Relaxed crystal structures

KTaCl6 (I-4), relaxed in r2SCAN+rVV10:
{"group": "I-4", "cell": {"a": 6.707, "c": 10.208}, "sites": [["K", "2c", 0, 0.5, 0.25], ["Ta", "2a", 0, 0, 0], ["Cl", "4e", 0, 0, 0.2319], ["Cl", "8g", 0.2948, 0.1901, 0.004]]}

KBi2Cl7 (P1), relaxed in r2SCAN+rVV10:
{"group": "P1", "cell": {"a": 6.868, "b": 6.43, "c": 7.539, "alpha": 89.68, "beta": 110.52, "gamma": 100.86}, "sites": [["K", "1a", 0, 0, 0], ["Bi", "1a", 0.6573, 0.6625, 0.4068], ["Bi", "1a", 0.2048, 0.4304, 0.6169], ["Cl", "1a", 0.4362, 0.8152, 0.1154], ["Cl", "1a", -0.0735, 0.5703, 0.2503], ["Cl", "1a", 0.3852, 0.2805, 0.3771], ["Cl", "1a", -0.0716, 0.0419, 0.5311], ["Cl", "1a", 0.4763, 0.8035, 0.6545], ["Cl", "1a", -0.0628, 0.5343, 0.7742], ["Cl", "1a", 0.4233, 0.2844, 0.9121]]}

KTaCl6 (P312), relaxed in r2SCAN+rVV10:
{"group": "P312", "cell": {"a": 6.469, "c": 6.643}, "sites": [["Ta", "1a", 0, 0, 0], ["K", "1d", "1/3", "2/3", 0.5], ["Cl", "6l", 0.3061, 0.017, 0.2041]]}

KAs2BrCl6 (Ima2), relaxed in r2SCAN+rVV10:
{"group": "Ima2", "cell": {"a": 8.745, "b": 16.77, "c": 8.221}, "sites": [["K", "4b", 0.25, 0.1152, 0.27], ["As", "4b", 0.25, 0.0694, 0.7802], ["As", "4b", 0.25, 0.872, 0.1501], ["Br", "4a", 0, 0, 0.0384], ["Cl", "4b", 0.25, 0.1844, 0.9153], ["Cl", "4b", 0.25, 0.9375, 0.3832], ["Cl", "8c", 0.0626, 0.1016, 0.6107], ["Cl", "8c", 0.0639, 0.7875, 0.2179]]}

KSbAsCl7 (Ima2), relaxed in r2SCAN+rVV10:
{"group": "Ima2", "cell": {"a": 8.753, "b": 16.601, "c": 8.3}, "sites": [["K", "4b", 0.25, 0.127, 0], ["Sb", "4b", 0.25, 0.0506, 0.5029], ["As", "4b", 0.25, 0.6285, 0.6501], ["Cl", "4a", 0, 0, 0.2656], ["Cl", "4b", 0.25, 0.1764, 0.3591], ["Cl", "4b", 0.25, 0.5561, 0.4283], ["Cl", "8c", 0.0537, 0.1016, 0.681], ["Cl", "8c", 0.0662, 0.7122, 0.5779]]}

KSb2Cl7 (Ima2), relaxed in r2SCAN+rVV10:
{"group": "Ima2", "cell": {"a": 8.803, "b": 16.921, "c": 8.353}, "sites": [["K", "4b", 0.25, 0.1307, 0], ["Sb", "4b", 0.25, 0.0518, 0.5136], ["Sb", "4b", 0.25, 0.6268, 0.673], ["Cl", "4a", 0, 0, 0.2691], ["Cl", "4b", 0.25, 0.1725, 0.3632], ["Cl", "4b", 0.25, 0.5491, 0.4363], ["Cl", "8c", 0.0529, 0.101, 0.6855], ["Cl", "8c", 0.0583, 0.7135, 0.5707]]}

KAs2BrCl6 (Cmcm), relaxed in r2SCAN+rVV10:
{"group": "Cmcm", "cell": {"a": 10.184, "b": 12.537, "c": 10.036}, "sites": [["K", "4c", 0, 0.1917, 0.25], ["As", "8g", 0.1987, 0.9249, 0.25], ["Br", "4a", 0, 0, 0], ["Cl", "8g", 0.2827, 0.0864, 0.25], ["Cl", "16h", 0.3198, 0.8584, 0.0873]]}

KAs2BrCl6 (Cmc21), relaxed in r2SCAN+rVV10:
{"group": "Cmc2_1", "cell": {"a": 21.002, "b": 7.731, "c": 7.098}, "sites": [["K", "4a", 0, 0.7362, 0.53], ["Br", "4a", 0, 0.3082, 0.5503], ["As", "8b", 0.1436, 0.2227, 0.4363], ["Cl", "8b", 0.2415, 0.1469, 0.3651], ["Cl", "8b", 0.1293, 0.5906, 0.7036], ["Cl", "8b", 0.0967, 0.0021, 0.7953]]}
